Relaxed structures: amorphous SiO2/HfO2 with an oxide layer of 75% Mg and 25% U

Each slab has the added oxide between SiO2 below and HfO2 above. Learned potentials melted, quenched and relaxed it. DFT then relaxed only its middle, for up to 12 steps.

A slab (Hf24Mg6O108Si24U2), relaxed in r2SCAN:
164
Lattice="10.5 0 0 0 10.5 0 0 0 28" pbc="T T F"
O 5.556 5.339 5.007
O 2.915 6.08 5.034
O 3.831 10.454 5.047
O 4.749 7.971 5.128
O 6.627 9.704 5.151
O 1.243 9.675 5.282
Si 4.431 6.442 5.513
O 9.223 9.119 5.549
O 7.293 3.114 5.559
Si 5.069 9.499 5.586
O 1.045 4.351 5.668
O 0.517 7.113 5.666
Si 2.395 0.167 5.845
O 1.891 1.73 5.9
Si 1.555 5.878 5.924
O 9.864 2.401 5.971
Si 6.113 4.17 6.006
Si 0.204 8.68 6.058
Si 7.862 9.688 6.227
Si 0.844 2.901 6.404
Si 8.362 2.306 6.537
O 4.822 3.277 6.478
O 8.015 0.734 6.716
O 4.457 6.346 7.127
O 5.171 9.845 7.186
O 6.718 4.893 7.345
O 2.683 10.059 7.332
O 7.599 8.615 7.442
O 1.917 5.953 7.505
O 0.293 8.938 7.665
O 8.348 3.036 8.008
O 0.941 3.118 8.018
Si 4.509 2.993 8.058
Si 3.371 5.82 8.19
Si 4.021 10.445 8.167
O 3.85 1.557 8.257
Si 7.117 3.914 8.588
O 3.652 4.265 8.607
O 0.214 0.829 8.727
O 5.876 2.956 8.924
Si 7.067 8.405 8.979
O 5.511 7.936 9.119
Si 0.351 9.742 9.085
Si 0.752 2.237 9.345
O 3.426 6.563 9.607
O 4.068 10.075 9.711
O 7.851 7.184 9.759
O 7.112 9.789 9.798
O 7.587 4.585 9.98
O 1.64 9.287 10.013
O 9.591 9.5 10.04
O 2.001 1.662 10.243
O 0.065 3.322 10.316
Si 4.678 7.279 10.342
Si 8.351 10.352 10.706
O 8.341 1.419 10.773
Si 7.357 6.041 10.813
Si 3.024 9.536 10.816
Mg 8.825 3.177 11.133
O 5.733 6.28 11.086
O 3.871 8.258 11.389
Si 1.904 1.497 11.858
Mg 0.901 4.178 11.867
O 2.806 0.072 12.124
O 8.155 5.729 12.126
O 8.248 9.697 12.194
O 2.433 2.905 12.43
O 0.472 1.168 12.5
O 9.796 3.537 12.854
O 1.845 5.613 12.861
Mg 3.058 4.239 13.649
O 1.45 8.284 13.569
Mg 8.891 5.06 13.761
Si 7.998 9.863 13.751
Si 1.412 6.723 13.979
O 6.401 9.683 14.001
Hf 10.132 1.991 14.223
O 8.582 0.758 14.403
O 10.402 6.215 14.485
Hf 2.229 9.868 14.475
O 8.804 8.689 14.555
O 1.202 0.905 14.994
O 4.474 4.301 14.976
O 7.7 6.316 14.999
O 1.957 3.612 15.2
O 4.127 10.267 15.188
O 9.367 3.647 15.325
O 2.393 6.51 15.271
Si 5.494 9.296 15.295
O 4.986 7.759 15.368
Mg 5.7 5.881 15.471
Mg 0.478 4.782 15.799
U 8.918 7.341 16.106
O 2.044 9.199 16.371
O 6.546 9.618 16.556
U 3.388 3.78 16.677
O 6.719 4.769 16.783
O 0.286 7.357 16.816
O 4.512 1.99 16.86
O 7.119 2.016 16.991
Hf 3.099 7.387 17.023
O 9.659 1.828 17.091
O 4.367 5.747 17.1
O 9.344 9.214 17.069
O 9.432 5.435 17.157
Hf 8.349 3.644 17.263
Hf 3.245 0.355 17.381
Hf 8.205 0.354 17.357
O 1.764 4.971 17.419
O 4.189 9.034 17.55
O 2.143 2.29 17.603
O 7.026 7.256 17.988
Hf 0.419 8.917 18.436
Hf 5.922 5.501 18.535
O 1.631 0.069 18.581
Hf 0.451 1.827 18.608
Hf 5.822 2.089 18.583
Hf 0.364 5.782 18.622
O 1.858 7.392 18.649
Hf 5.899 8.828 18.568
O 4.505 3.774 18.845
O 6.949 0.198 18.87
O 4.381 0.543 19.03
O 7.144 3.732 18.992
O 10.016 3.745 18.95
O 9.653 0.228 19.05
O 4.704 7.192 19.126
O 9.711 7.357 19.135
O 0.416 2.022 20.697
O 5.666 2.022 20.695
O 0.418 5.522 20.699
O 5.668 5.524 20.697
O 0.421 9.017 20.701
O 5.668 9.02 20.697
O 3.14 2.03 20.891
O 8.389 2.021 20.889
O 3.139 5.533 20.893
O 8.39 5.525 20.893
O 3.14 9.027 20.892
O 8.392 9.021 20.892
Hf 4.255 0.278 21.178
Hf 9.506 0.273 21.18
Hf 4.255 3.781 21.179
Hf 9.505 3.773 21.179
Hf 4.257 7.279 21.181
Hf 9.509 7.274 21.184
Hf 1.669 2.028 22.281
Hf 6.917 2.021 22.279
Hf 1.669 5.529 22.285
Hf 6.92 5.523 22.282
Hf 1.672 9.026 22.286
Hf 6.921 9.021 22.282
O 0.374 0.278 22.654
O 2.816 0.28 22.703
O 5.622 0.276 22.653
O 8.065 0.272 22.704
O 0.373 3.779 22.655
O 2.816 3.78 22.705
O 5.623 3.777 22.653
O 8.065 3.77 22.703
O 0.378 7.273 22.66
O 2.821 7.28 22.712
O 5.628 7.274 22.655
O 8.07 7.274 22.71

A slab (Hf24Mg6O108Si24U2), relaxed in r2SCAN:
164
Lattice="10.5 0 0 0 10.5 0 0 0 28" pbc="T T F"
O 7.792 6.409 5.048
O 9.318 0.576 5.161
O 4.4 3.028 5.238
O 6.5 4.325 5.2
O 5.131 6.697 5.156
O 0.735 9.336 5.185
O 9.634 3.344 5.331
O 1.735 3.892 5.423
O 2.828 7.731 5.445
O 7.236 1.981 5.486
O 10.344 5.91 5.539
Si 6.416 5.857 5.622
Si 8.843 1.992 5.821
Si 5.953 2.95 5.802
O 9.013 8.357 5.801
Si 0.259 4.372 5.942
Si 9.833 9.723 5.897
Si 9.035 6.769 6.003
Si 2.049 9.017 6.043
Si 3.193 3.701 6.151
O 2.794 10.474 6.15
Si 3.943 6.858 6.258
O 3.531 5.275 6.632
O 3.059 2.506 7.273
O 6.294 5.914 7.251
O 9.304 1.963 7.39
O 5.747 2.725 7.391
Si 2.815 0.906 7.503
O 4.352 7.884 7.494
O 1.593 8.544 7.525
O 9.842 10.011 7.497
O 0.318 4.396 7.569
O 8.743 6.346 7.576
Si 10.226 0.905 8.224
O 1.346 0.961 8.193
O 3.918 0.04 8.388
Si 7.461 5.685 8.354
O 7.516 4.09 8.671
Si 4.241 8.944 8.755
Si 6.129 3.226 8.869
Si 0.894 4.836 9.022
O 1.181 6.428 9.046
Si 1.541 7.984 9.02
O 4.884 4.039 9.493
O 2.255 4.141 9.478
O 5.645 8.81 9.607
O 9.623 1.021 9.706
O 7.066 6.514 9.698
O 2.991 8.376 9.664
O 0.323 8.768 9.725
O 6.576 2.085 9.932
O 10.212 4.439 10.066
Si 3.521 3.572 10.335
Si 6.782 7.945 10.399
O 3.425 1.994 10.495
O 8.243 8.679 10.47
Si 9.791 8.714 10.933
Si 9.492 1.063 11.294
Si 7.059 2.454 11.445
O 8.114 3.695 11.466
Si 9.73 3.863 11.482
O 10.322 2.346 11.84
O 3.631 4.276 11.806
O 10.016 10.122 11.79
O 7.966 1.144 11.877
O 6.342 7.811 11.98
Mg 4.185 1.379 12.09
O 10.352 7.725 12.072
O 5.789 2.712 12.372
O 10.234 4.819 12.636
O 4.169 6.649 13.091
O 5.186 0.176 13.225
Si 5.705 6.958 13.254
Hf 4.699 4.182 13.48
O 6.378 5.485 13.522
Mg 6.737 9.575 13.675
O 1.144 10.492 13.743
O 8.652 8.883 13.822
O 3.412 2.206 13.885
U 0.083 8.87 13.894
Si 0.074 5.036 14.203
O 0.767 6.502 14.305
Mg 2.711 6.519 14.282
Mg 1.491 1.843 14.401
O 6.231 7.792 14.578
O 0.986 3.794 14.757
Hf 4.849 1.161 14.942
O 3.412 4.823 14.904
O 9.206 5.078 15.048
O 5.695 3.081 15.124
Mg 7.561 6.146 15.088
O 2.365 8.258 15.121
O 6.294 10.313 15.546
O 10.24 9.612 15.731
O 3.327 10.46 15.785
Hf 2.619 3.742 16.381
O 1.341 2.038 16.559
Mg 9.023 4.036 16.669
O 7.171 5.095 16.689
O 7.93 7.557 16.747
O 4.44 7.495 16.816
Hf 6.182 8.77 16.765
O 4.232 2.156 16.892
U 2.756 8.919 16.891
O 7.836 2.498 17.02
Hf 5.964 3.531 17.183
O 0.773 7.889 17.27
O 4.194 4.646 17.423
O 1.567 4.961 17.449
Hf 9.401 8.899 17.416
O 7.576 9.892 17.824
O 4.75 9.799 17.868
O 9.497 5.213 18.188
O 9.894 0.089 18.333
O 2.303 10.393 18.349
Hf 0.883 1.476 18.412
Hf 8.063 1.229 18.5
Hf 7.731 6.155 18.451
Hf 0.696 6.327 18.511
Hf 4.525 6.273 18.517
Hf 4.152 1.059 18.554
O 6.146 7.565 18.849
O 6.044 2.053 18.873
O 6.169 4.939 18.924
O 2.703 7.303 18.902
O 2.612 2.41 19.036
O 9.677 2.471 19.009
O 9.464 7.625 19.027
O 0.86 1.16 20.639
O 4.358 1.161 20.639
O 7.859 1.161 20.641
O 0.86 6.411 20.631
O 4.361 6.412 20.631
O 7.862 6.412 20.633
O 0.861 3.687 20.829
O 4.357 3.687 20.826
O 7.859 3.688 20.829
O 0.86 8.938 20.829
O 4.365 8.94 20.828
O 7.863 8.941 20.825
Hf 2.608 2.57 21.121
Hf 6.108 2.572 21.118
Hf 9.609 2.572 21.12
Hf 2.612 7.824 21.112
Hf 6.113 7.824 21.112
Hf 9.611 7.823 21.115
Hf 0.862 5.159 22.216
Hf 4.359 5.16 22.214
Hf 7.86 5.16 22.216
Hf 0.861 10.407 22.223
Hf 4.363 10.407 22.222
Hf 7.862 10.408 22.222
O 2.608 1.2 22.597
O 6.106 1.204 22.595
O 9.612 1.202 22.595
O 2.611 4.01 22.646
O 6.108 4.014 22.64
O 9.609 4.012 22.644
O 2.609 6.452 22.584
O 6.11 6.455 22.586
O 9.613 6.453 22.588
O 2.613 9.258 22.642
O 6.115 9.261 22.644
O 9.609 9.259 22.647

A slab (Hf24Mg6O108Si24U2), relaxed in r2SCAN:
164
Lattice="10.5 0 0 0 10.5 0 0 0 29" pbc="T T F"
O 3.676 7.601 5.401
O 3.082 10.198 5.535
O 5.307 5.463 5.616
O 2.122 2.226 5.697
O 2.661 4.949 5.691
O 0.123 4.007 5.893
O 5.762 9.239 5.908
Si 3.829 6.07 5.998
O 0.396 0.261 6.125
O 7.866 4.524 6.15
O 7.292 7.121 6.141
Si 4.127 9.036 6.08
O 8.358 9.813 6.205
Si 1.979 0.696 6.273
O 8.884 2.026 6.251
Si 1.704 3.715 6.254
Si 6.698 5.622 6.497
Si 9.169 3.607 6.575
Si 7.172 8.71 6.574
Si 9.377 0.523 6.703
O 3.804 6.419 7.581
O 4.008 9.13 7.697
O 2.336 0.606 7.868
O 1.901 3.538 7.857
O 6.119 5.39 8.049
O 9.402 3.874 8.16
O 7.287 8.563 8.207
O 9.405 0.626 8.33
O 8.967 6.445 8.444
Si 3.455 10.267 8.692
Si 4.685 5.792 8.772
Si 9.754 5.168 9.065
O 0.86 5.498 9.117
Si 8.414 7.812 9.118
O 4.608 0.813 9.215
Si 2.031 4.366 9.204
O 7.189 0.578 9.534
O 3.603 4.752 9.455
Si 8.766 0.175 9.724
O 9.241 9.039 9.774
O 5.042 6.84 9.929
O 2.815 9.613 10.025
Si 5.834 0.946 10.309
O 1.615 3.273 10.33
O 7.604 7.237 10.441
O 9.276 4.88 10.525
O 5.787 2.478 10.925
Si 6.219 6.704 11.029
O 9.298 0.707 11.109
O 6.242 5.136 11.512
Si 2.477 9.912 11.589
O 5.833 10.406 11.589
O 2.424 1.089 11.739
Si 1.776 2.541 11.71
Si 6.26 3.592 12.021
O 1.166 9.272 12.141
Mg 9.339 4.212 12.204
O 5.795 7.708 12.231
Mg 9.866 9.731 12.171
O 0.356 2.679 12.546
O 3.71 9.363 12.515
O 7.698 3.218 12.635
O 2.699 3.577 12.628
Si 5.312 9.229 12.589
O 5.226 3.528 13.342
O 9.653 5.611 13.497
O 9.243 8.515 13.588
O 9.738 0.73 13.944
Mg 8.088 1.982 14.032
O 3.525 6.02 13.99
Si 0.176 2.047 14.072
O 5.867 9.346 14.117
Si 9.348 7.03 14.179
U 3.504 3.824 14.399
O 1.671 1.842 14.678
O 9.742 3.104 14.853
O 7.899 6.787 14.976
O 2.566 9.105 15.028
O 0.219 7.045 15.199
Mg 9.57 9.717 15.184
O 6.957 1.364 15.338
Mg 10.349 4.931 15.306
U 2.557 7.145 15.292
O 1.867 4.717 15.351
Hf 6.519 8.082 15.507
O 4.264 1.375 15.811
Hf 2.358 0.421 15.998
O 4.465 4.153 16.017
O 4.456 7.594 15.972
O 7.97 9.255 16.222
Si 5.792 1.183 16.351
O 0.565 10.052 16.419
O 2.127 7.295 17.362
O 5.761 10.405 17.412
O 9.718 4.762 17.537
O 2.167 1.926 17.565
O 6.184 2.329 17.594
O 6.347 7.757 17.657
O 2.827 9.9 17.733
O 9.611 2.252 17.794
O 9.702 7.689 17.834
O 6.264 4.83 17.931
Mg 4.505 8.791 17.918
O 2.62 4.554 17.999
Hf 7.98 3.528 18.122
Hf 4.489 3.708 18.077
Hf 0.844 8.884 18.119
Hf 0.839 3.385 18.177
Hf 8.061 8.807 18.206
O 9.586 10.253 18.645
Si 9.592 1.269 19.244
O 4.268 7.297 19.186
Hf 2.675 0.77 19.303
Hf 6.037 0.854 19.329
O 4.302 2.129 19.316
Hf 2.601 6.174 19.268
Hf 9.696 6.165 19.26
Hf 6.074 6.345 19.265
O 8.019 1.9 19.495
O 0.604 1.927 19.633
O 0.921 7.249 19.59
O 7.927 7.186 19.558
O 8.119 4.629 19.719
O 0.785 4.698 19.732
O 7.324 9.859 19.726
O 4.417 10.103 19.749
O 4.453 4.86 19.751
O 1.277 9.872 19.782
O 2.628 0.693 21.398
O 6.128 0.696 21.392
O 9.619 0.695 21.395
O 2.63 5.945 21.402
O 6.132 5.947 21.404
O 9.621 5.946 21.406
O 2.632 3.416 21.591
O 6.129 3.419 21.596
O 9.627 3.419 21.594
O 2.631 8.666 21.594
O 6.134 8.665 21.597
O 9.63 8.665 21.594
Hf 0.881 4.532 21.883
Hf 4.381 4.532 21.885
Hf 7.878 4.535 21.888
Hf 0.88 9.78 21.879
Hf 4.383 9.78 21.878
Hf 7.88 9.781 21.878
Hf 2.63 1.943 22.981
Hf 6.129 1.941 22.981
Hf 9.627 1.945 22.98
Hf 2.631 7.195 22.986
Hf 6.132 7.194 22.991
Hf 9.63 7.196 22.99
O 0.873 0.648 23.351
O 4.382 0.645 23.351
O 7.875 0.648 23.352
O 0.881 3.089 23.403
O 4.378 3.088 23.41
O 7.878 3.09 23.41
O 0.881 5.898 23.358
O 4.381 5.898 23.36
O 7.878 5.899 23.368
O 0.881 8.341 23.408
O 4.381 8.34 23.408
O 7.883 8.343 23.413

A slab (Hf24Mg6O108Si24U2), relaxed in r2SCAN:
164
Lattice="10.5 0 0 0 10.5 0 0 0 29" pbc="T T F"
O 2.317 4.683 5.304
O 4.77 3.497 5.497
O 10.159 4.002 5.466
O 4.715 6.122 5.575
O 7.372 3.883 5.856
Si 3.841 4.795 5.896
O 1.594 2.268 6.078
Si 1.159 3.825 6.093
O 6.919 7.622 6.108
O 6.469 1.469 6.33
Si 6.066 3.047 6.38
Si 8.874 3.632 6.418
O 2.811 0.039 6.45
O 8.157 9.908 6.451
Si 5.41 7.195 6.585
O 8.982 2.022 6.711
O 4.389 8.449 6.653
O 9.612 7.793 6.865
Si 7.846 0.887 7.007
Si 8.081 8.376 6.992
Si 2.26 1.358 7.227
Si 3.17 9.232 7.344
O 3.602 4.779 7.495
O 1.856 8.238 7.51
O 1.033 4.197 7.679
O 8.996 4.578 7.741
O 3.384 2.216 8.039
O 5.712 3.369 7.952
Si 0.318 7.854 7.986
O 5.585 6.609 8.1
O 1.217 0.791 8.329
Si 4.162 3.597 8.438
O 7.768 0.681 8.593
Si 10.361 4.846 8.593
O 7.567 8.204 8.552
O 3.718 9.927 8.72
O 0.245 6.421 8.759
O 10.392 9.069 8.962
Si 6.484 7.242 9.314
Si 0.538 10.43 9.529
O 5.626 0.614 10.012
O 4.187 3.818 10.024
Si 4.731 9.76 10
Si 7.214 0.9 10.073
O 9.953 4.426 10.12
O 5.512 8.365 10.081
O 7.063 6.098 10.213
O 10.133 0.858 10.449
O 1.721 9.863 10.481
O 7.828 2.355 10.623
Mg 7.767 4.414 10.682
O 2.95 1.681 11.002
O 1.836 4.043 10.982
O 7.943 0.061 11.226
Si 3.22 3.256 11.194
Si 2.549 0.215 11.527
Si 0.322 4.093 11.513
Si 9.029 1.389 11.599
O 4.013 9.888 11.559
O 10.131 2.71 11.966
O 3.888 3.502 12.626
O 7.867 4.294 12.647
O 0.128 4.981 12.815
O 1.729 0.292 12.886
O 8.699 1.39 13.2
Mg 4.977 9.721 13.449
O 1.605 7.421 13.621
O 4.713 5.74 13.703
U 9.026 3.66 13.986
Si 3.97 4.341 14.001
Si 2.12 0.478 14.438
O 5.472 8.011 14.506
O 2.526 4.666 14.699
O 3.612 10.349 14.658
O 6.42 10.25 14.764
Mg 7.998 0.818 14.91
O 2.125 2.007 14.92
Si 5.569 6.423 14.9
O 7.046 5.817 14.995
U 1.068 6.471 15.034
O 7.597 2.77 15.203
O 4.685 3.562 15.229
O 9.617 5.457 15.153
O 10.156 2.775 15.268
O 1.337 10.053 15.51
O 10.053 7.926 15.697
Si 6.073 9.015 15.731
Mg 6.524 4.095 16.088
O 9.271 0.238 16.32
Hf 2.803 3.279 16.331
O 4.97 6.153 16.401
Hf 8.524 6.653 16.45
O 7.222 8.243 16.508
O 1.166 5.802 16.736
O 4.825 9.168 16.744
Hf 2.991 10.047 16.819
O 3.628 1.569 17.131
Hf 10.131 1.849 17.137
Hf 10.304 9.207 17.295
O 1.101 3.245 17.407
O 7.83 5.081 17.436
O 1.789 8.43 17.525
O 1.071 0.537 17.843
O 5.824 3.742 17.884
O 3.241 4.497 18.143
O 9.309 7.547 18.118
O 6.307 0.486 18.16
Hf 4.917 5.599 18.34
O 8.707 2.256 18.44
Hf 5.125 2.027 18.54
Mg 5.369 9.159 18.693
O 3.542 9.941 18.847
O 4.295 7.378 19.011
O 9.264 9.937 19.002
Hf 1.173 4.326 19.162
Hf 7.844 4.163 19.264
O 9.753 4.642 19.271
Hf 7.797 0.636 19.514
Hf 2.417 7.909 19.459
Hf 2.222 0.84 19.627
O 6.445 5.648 19.782
Mg 8.462 8.176 19.781
O 3.773 2.058 19.855
O 1.505 6.188 19.908
O 6.676 2.44 20.006
O 1.089 2.498 20.014
O 6.783 9.355 20.034
O 1.331 9.482 20.089
O 2.58 0.721 21.654
O 7.831 0.715 21.662
O 2.578 4.223 21.658
O 7.829 4.22 21.662
O 2.573 7.73 21.656
O 7.825 7.719 21.66
O 0.054 0.722 21.849
O 0.049 7.724 21.85
O 5.305 0.721 21.855
O 0.052 4.223 21.85
O 5.305 4.221 21.856
O 5.3 7.721 21.853
Hf 1.17 2.472 22.139
Hf 6.42 2.47 22.148
Hf 1.167 5.975 22.141
Hf 6.417 5.973 22.146
Hf 1.169 9.473 22.138
Hf 6.418 9.471 22.146
Hf 3.833 0.72 23.24
Hf 9.088 0.718 23.242
Hf 3.833 4.221 23.242
Hf 9.085 4.22 23.243
Hf 3.83 7.723 23.241
Hf 9.083 7.721 23.242
O 2.541 2.474 23.611
O 7.794 2.473 23.617
O 2.538 5.977 23.612
O 7.791 5.973 23.616
O 2.54 9.477 23.612
O 7.791 9.47 23.619
O 4.982 2.47 23.668
O 10.234 2.47 23.663
O 4.978 5.972 23.668
O 10.232 5.972 23.665
O 4.981 9.469 23.668
O 10.233 9.472 23.665

A slab (Hf24Mg6O108Si24U2), relaxed in r2SCAN:
164
Lattice="10.5 0 0 0 10.5 0 0 0 29" pbc="T T F"
O 1.498 8.148 5.371
O 4.139 8.991 5.501
O 9.318 9.075 5.473
O 6.758 9.815 5.74
O 3.448 6.298 5.791
Si 2.994 7.885 5.974
Si 0.307 8.926 6.162
O 0.81 10.486 6.265
Si 5.265 9.789 6.427
Si 8.231 9.89 6.399
O 5.073 0.924 6.601
O 8.931 0.849 6.791
O 4.364 3.748 6.832
O 0.397 2.699 7.043
Si 3.603 5.219 7.052
Si 0.012 1.104 7.154
Si 4.455 2.186 7.438
O 2.082 4.79 7.482
O 2.952 1.601 7.637
O 2.825 8.132 7.582
O 10.45 8.149 7.58
O 5.263 8.869 7.804
O 8.076 9.159 7.832
Si 1.056 3.74 8.152
O 4.382 6.175 8.16
O 8.307 6.559 8.252
Si 4.171 7.804 8.44
Si 9.045 8.014 8.41
O 0.596 0.721 8.652
O 5.297 2.321 8.837
Si 2.056 1.378 8.97
O 6.665 4.502 8.952
O 10.365 4.466 8.959
O 1.795 2.932 9.368
Si 7.538 5.772 9.457
Si 6.357 3.117 9.717
O 7.649 2.188 9.916
O 3.93 8.047 9.988
O 9.326 8.318 9.988
O 2.812 0.621 10.179
O 6.631 6.86 10.241
Si 9.966 4.438 10.56
O 8.54 5.172 10.566
O 9.297 0.371 10.819
Si 8.599 1.796 11.171
O 9.765 2.944 11.191
O 5.718 3.368 11.17
Si 8.98 9.329 11.21
O 3.855 5.182 11.302
O 0.447 5.298 11.537
O 1.788 8.116 11.529
O 7.332 9.158 11.492
Si 3.283 0.97 11.686
Si 6.791 7.553 11.706
U 3.283 7.15 11.771
O 3.28 2.571 11.898
Si 4.373 3.787 11.942
O 4.79 0.414 12.037
O 5.294 7.768 12.282
O 7.797 1.613 12.569
O 9.753 9.058 12.59
O 2.261 0.164 12.71
O 7.734 6.886 12.759
Si 0.761 5.403 13.152
O 2.241 6.082 13.281
Mg 0.237 10.488 13.433
O 4.749 3.937 13.491
U 6.171 10.419 13.511
O 0.764 3.895 13.675
Mg 8.888 7.84 13.918
O 3.586 8.456 13.854
O 10.312 6.302 14.122
Si 2.756 9.871 14.14
O 7.618 9.582 14.244
O 10.224 1.6 14.278
Mg 8.111 2.617 14.351
O 7.222 4.562 14.501
O 3.864 0.399 14.686
O 6.396 1.399 14.673
Si 5.622 4.647 14.684
O 1.328 9.442 14.732
O 4.895 6.126 14.848
Si 0.429 2.902 14.926
Si 4.213 7.569 15.195
Mg 3.821 2.199 15.473
Mg 0.823 7.507 15.502
Mg 8.698 5.481 15.59
O 1.883 2.816 15.707
O 9.562 3.545 15.666
O 5.411 8.545 15.668
O 5.259 3.598 15.867
O 9.092 7.646 15.902
O 2.863 7.527 16.094
O 7.913 4.896 17.401
O 3.938 2.026 17.472
O 0.642 7.23 17.479
O 7.552 9.956 17.535
O 0.35 1.971 17.616
O 7.398 2.307 17.619
O 3.861 9.844 17.616
O 0.491 4.517 17.664
O 3.753 4.519 17.716
Hf 5.759 8.837 17.682
O 0.485 9.659 17.705
Hf 9.192 8.472 17.788
Hf 2.082 3.182 17.877
Hf 9.25 3.244 17.893
Hf 5.58 3.279 17.878
Hf 2.302 8.46 18.013
O 7.173 7.48 18.115
O 4.452 7.408 18.303
Hf 0.389 0.595 19.133
Hf 3.909 0.667 19.135
Hf 7.459 0.74 19.126
Hf 0.51 5.9 19.107
Hf 7.65 5.856 19.124
Hf 3.836 5.784 19.202
O 2.179 1.774 19.336
O 9.325 7.051 19.261
O 9.168 1.813 19.406
O 5.623 1.865 19.362
O 5.781 4.763 19.425
O 2.202 7.026 19.432
O 5.722 9.818 19.546
O 2.138 4.483 19.639
O 9.225 4.502 19.607
O 2.232 9.762 19.634
O 9.161 9.787 19.586
O 0.461 0.435 21.274
O 3.946 0.428 21.269
O 7.466 0.43 21.274
O 0.462 5.685 21.269
O 3.962 5.681 21.272
O 7.444 5.684 21.274
O 0.456 3.162 21.471
O 3.955 3.152 21.455
O 7.45 3.157 21.461
O 0.461 8.408 21.461
O 3.959 8.404 21.463
O 7.462 8.408 21.471
Hf 2.209 4.275 21.753
Hf 5.701 4.277 21.756
Hf 9.203 4.273 21.754
Hf 2.209 9.525 21.755
Hf 5.709 9.519 21.753
Hf 9.212 9.527 21.76
Hf 3.953 1.688 22.85
Hf 0.457 1.689 22.858
Hf 7.453 1.691 22.852
Hf 0.461 6.941 22.852
Hf 3.958 6.937 22.856
Hf 7.457 6.937 22.858
O 2.205 0.397 23.23
O 5.703 0.397 23.216
O 9.211 0.399 23.232
O 2.21 5.648 23.224
O 5.703 5.645 23.235
O 9.206 5.647 23.22
O 2.21 2.839 23.281
O 5.7 2.837 23.281
O 9.199 2.838 23.28
O 2.208 8.089 23.282
O 5.707 8.087 23.283
O 9.213 8.087 23.284

A slab (Hf24Mg6O108Si24U2), relaxed in r2SCAN:
164
Lattice="10.5 0 0 0 10.5 0 0 0 29" pbc="T T F"
O 9.98 6.447 5.287
O 8.835 9.25 5.308
O 1.002 4.284 5.633
O 8.344 1.584 5.714
Si 9.176 7.733 5.925
O 8.813 4.104 6.029
O 4.013 0.08 6.089
O 3.7 4.014 6.051
Si 10.143 5.045 6.127
O 7.734 7.048 6.118
O 5.351 8.254 6.081
Si 8.335 0.041 6.237
O 2.123 1.965 6.154
O 6.27 3.27 6.299
Si 7.845 2.907 6.55
Si 2.203 3.553 6.459
O 1.362 9.98 6.512
O 6.756 10.362 6.576
Si 2.582 0.539 6.741
O 5.545 5.747 6.669
Si 5.262 9.753 6.705
Si 6.294 7.138 6.798
Si 5.084 4.227 6.867
O 10.095 8.07 7.222
O 9.394 0.018 7.492
Si 0.196 9.522 7.578
O 10.331 5.324 7.73
O 1.98 3.914 8.047
O 7.871 2.614 8.165
O 2.798 0.661 8.34
O 6.611 7.559 8.346
O 4.989 9.603 8.292
O 4.756 4.007 8.436
Si 0.583 4.335 8.776
O 10.26 2.956 8.949
O 0.914 9.46 9.026
Si 3.426 4.354 9.248
O 3.282 5.951 9.23
Si 5.749 8.573 9.331
Si 8.689 2.987 9.543
Si 2.037 0.083 9.712
O 8.537 4.518 10.118
O 0.894 5.144 10.07
O 6.906 9.261 10.237
Mg 9.524 0.364 10.254
O 4.641 7.854 10.278
O 3.024 3.437 10.423
O 8.456 1.843 10.572
O 0.914 0.723 10.682
Si 3.623 6.666 10.699
O 3.261 10.156 10.69
O 8.035 6.989 10.852
O 2.091 7.048 11.308
Si 8.492 5.544 11.393
Si 7.889 8.527 11.35
O 9.314 9.294 11.364
Si 1.065 5.76 11.549
O 4.285 5.545 11.61
O 4.125 1.812 12.052
O 10.006 5.85 12.064
Si 3.7 0.283 12.198
Mg 0.637 9.921 12.295
Hf 3.67 3.693 12.432
O 7.47 4.967 12.47
O 1.766 4.743 12.566
O 7.076 8.498 12.757
O 5.035 10.062 12.813
O 2.384 0 13.09
O 5.283 3.943 13.71
Si 6.347 9.667 13.652
Si 6.814 4.506 13.907
O 10.317 10.437 13.914
O 7.55 0.231 13.997
O 2.734 2.993 14.112
O 0.085 2.647 14.336
Mg 1.53 1.104 14.48
O 7.857 3.415 14.494
U 0.702 4.338 14.69
Si 8.96 10.191 14.725
O 6.86 5.869 14.839
O 8.662 8.636 15.073
O 5.897 9.062 15.128
O 1.253 6.064 15.17
Hf 4.077 3.112 15.728
Hf 7.165 7.542 15.78
O 4.172 1.179 16.044
O 9.148 0.54 16.131
O 3.907 5.232 16.201
O 5.976 3.581 16.279
O 1.791 3.883 16.299
O 9.621 4.674 16.331
O 1.411 0.95 16.401
Hf 8.152 3.184 16.443
Mg 5.145 10.171 16.697
Si 10.471 0.853 17.123
Hf 2.135 5.768 17.215
O 2.948 7.774 17.184
O 5.8 7.174 17.366
O 8.309 7.291 17.441
Hf 5.426 5.158 17.524
O 10.007 2.324 17.613
Mg 2.833 1.195 17.835
O 3.762 3.055 17.816
O 7.508 4.757 17.768
O 7.344 2.031 17.912
O 0.464 6.991 17.887
Hf 9.438 5.676 18.142
O 6.462 9.618 18.158
O 0.275 10.174 18.235
O 3.788 9.965 18.339
O 3.654 5.882 18.701
O 1.488 4.61 18.83
U 3.84 8.045 18.879
Hf 7.336 8.009 19.089
Hf 7.383 0.58 19.312
Hf 0.087 8.498 19.298
Mg 0.171 2.99 19.449
O 5.477 4.343 19.407
Hf 7.303 3.459 19.496
Hf 3.276 3.796 19.531
O 8.663 9.477 19.517
O 9.158 4.341 19.56
O 2.106 2.105 19.753
O 9.09 7.038 19.819
O 1.988 7.793 19.84
O 5.587 7.343 19.92
O 5.874 1.718 19.959
O 8.837 1.82 19.965
O 0.277 3.172 21.514
O 3.776 3.171 21.517
O 7.28 3.175 21.52
O 0.282 8.421 21.527
O 3.791 8.425 21.525
O 7.286 8.426 21.53
O 0.282 0.647 21.709
O 3.782 0.648 21.715
O 7.282 0.652 21.721
O 0.282 5.901 21.713
O 3.782 5.901 21.712
O 7.282 5.902 21.72
Hf 2.031 1.766 21.999
Hf 5.531 1.767 22.006
Hf 9.033 1.767 22.002
Hf 2.033 7.017 22.007
Hf 5.533 7.018 22.012
Hf 9.033 7.02 22.012
Hf 0.28 4.43 23.097
Hf 3.778 4.431 23.099
Hf 7.28 4.432 23.104
Hf 0.284 9.685 23.105
Hf 3.783 9.683 23.106
Hf 7.284 9.684 23.111
O 2.03 0.334 23.53
O 5.53 0.334 23.535
O 9.037 0.335 23.532
O 2.029 3.141 23.468
O 5.529 3.141 23.473
O 9.031 3.143 23.471
O 2.031 5.581 23.528
O 5.528 5.58 23.535
O 9.033 5.582 23.532
O 2.035 8.392 23.476
O 5.534 8.394 23.481
O 9.034 8.393 23.484
